Relaxed structures from a DFT study of the gas-phase abstraction Ru(dmpd)2 + OH → Ru(CH3C(CH2)CHC(CH2)CH2)(dmpd) + H2O; dmpd: 2,4-dimethylpentadienyl

They can include metastable forms and fragments. Learned potentials proposed many of the starting structures.

The products' complex (14 C, 23 H, 1 O and 1 Ru atoms, doublet), relaxed in ωB97X-D3(BJ):
39
pbc="F F F"
Ru -0.14 -0.242 -0.139
C 1.596 -1.275 0.671
H 2.445 -1.464 0.005
H 1.308 -2.142 1.264
C 1.52 0.044 1.207
C 2.628 1.045 0.974
H 3.378 0.972 1.779
H 2.253 2.079 0.945
H 3.14 0.83 0.025
C 0.34 0.487 1.892
H 0.334 1.528 2.233
C -0.918 -0.18 1.895
C -1.1 -1.49 1.326
H -2.149 -1.773 1.188
H -0.477 -2.324 1.648
C -2.117 0.593 2.395
H -2.29 0.341 3.454
H -1.98 1.682 2.323
H -3.023 0.311 1.841
C -0.154 -1.288 -2.013
H -1.129 -1.294 -2.5
H 0.371 -2.242 -2.131
C 0.714 -0.133 -2.179
C 2.098 -0.306 -2.516
H 2.778 0.549 -2.566
H -0.071 -3.115 -0.32
H 2.489 -1.301 -2.74
C 0.291 1.184 -1.785
H 1.064 1.959 -1.802
C -0.936 1.515 -1.135
C -1.974 0.545 -0.993
H -2.796 0.836 -0.33
H -2.297 -0.055 -1.841
C -1.055 2.885 -0.506
H -1.502 3.589 -1.226
H -1.715 2.85 0.372
H -0.077 3.284 -0.196
O 0.03 -4.081 -0.263
H -0.878 -4.405 -0.257

The reactants' complex (14 C, 23 H, 1 O and 1 Ru atoms, doublet), relaxed in ωB97X-D3(BJ):
39
pbc="F F F"
Ru -0.143 -0.341 -0.067
C 0.478 -1.33 -1.923
H 1.358 -0.957 -2.457
H 0.48 -2.412 -1.794
C -0.747 -0.642 -2.181
C -0.826 0.448 -3.22
H -1.55 1.228 -2.945
H 0.156 0.916 -3.372
H -1.136 0.007 -4.182
C -1.877 -0.857 -1.351
H -2.73 -0.195 -1.525
C -1.991 -1.71 -0.184
C -0.986 -2.533 0.31
H -1.134 -2.947 1.311
H -0.268 -3.059 -0.311
C -3.216 -1.442 0.662
H -3.346 -0.364 0.825
H -3.135 -1.935 1.64
H -4.103 -1.842 0.144
C 1.862 -0.943 0.524
H 2.605 -0.53 -0.162
H 1.87 -2.032 0.633
C 1.351 -0.147 1.56
C 0.867 -0.759 2.856
H -0.043 -0.258 3.219
H 1.648 -0.647 3.629
H 0.651 -1.83 2.738
C 1.733 1.294 1.595
H 2.225 1.682 2.495
C 1.516 2.059 0.515
C 0.792 1.428 -0.649
H 0.009 2.114 -1.016
H 1.5 1.283 -1.487
C 1.958 3.493 0.402
H 1.093 4.151 0.214
H 2.642 3.615 -0.456
H 2.474 3.841 1.309
O -1.28 0.761 1.096
H -0.756 1.392 1.604

The products' complex (14 C, 23 H, 1 O and 1 Ru atoms, doublet), relaxed in ωB97X-D3(BJ):
39
pbc="F F F"
Ru -0.307 -0.641 -0.233
C 1.252 -1.872 0.647
H 2.129 -2.133 0.046
H 0.828 -2.72 1.182
C 1.282 -0.575 1.241
C 2.507 0.306 1.144
H 3.189 0.094 1.985
H 2.25 1.374 1.175
H 3.057 0.096 0.215
C 0.11 -0.038 1.865
H 0.192 0.973 2.274
C -1.21 -0.567 1.747
C -1.492 -1.821 1.108
H -2.549 -1.983 0.872
H -0.974 -2.734 1.397
C -2.346 0.34 2.167
H -2.578 0.161 3.23
H -2.092 1.404 2.05
H -3.255 0.121 1.59
C -0.474 -1.805 -2.028
H -1.456 -1.692 -2.484
H -0.121 -2.841 -2.023
C 0.564 -0.831 -2.235
C 1.965 -1.292 -2.571
H 2.739 -0.649 -2.126
H 2.127 -2.326 -2.235
H 2.095 -1.277 -3.666
C 0.387 0.553 -1.973
H 1.28 1.182 -2.043
C -0.789 1.168 -1.394
C -1.963 0.355 -1.179
H -2.732 0.818 -0.551
H -2.383 -0.195 -2.022
C -0.68 2.503 -0.893
H 0.237 3.081 -1.04
H -1.552 2.997 -0.457
H 0.11 2.958 1.171
O 0.459 3.292 2.012
H 0.196 4.219 2.034
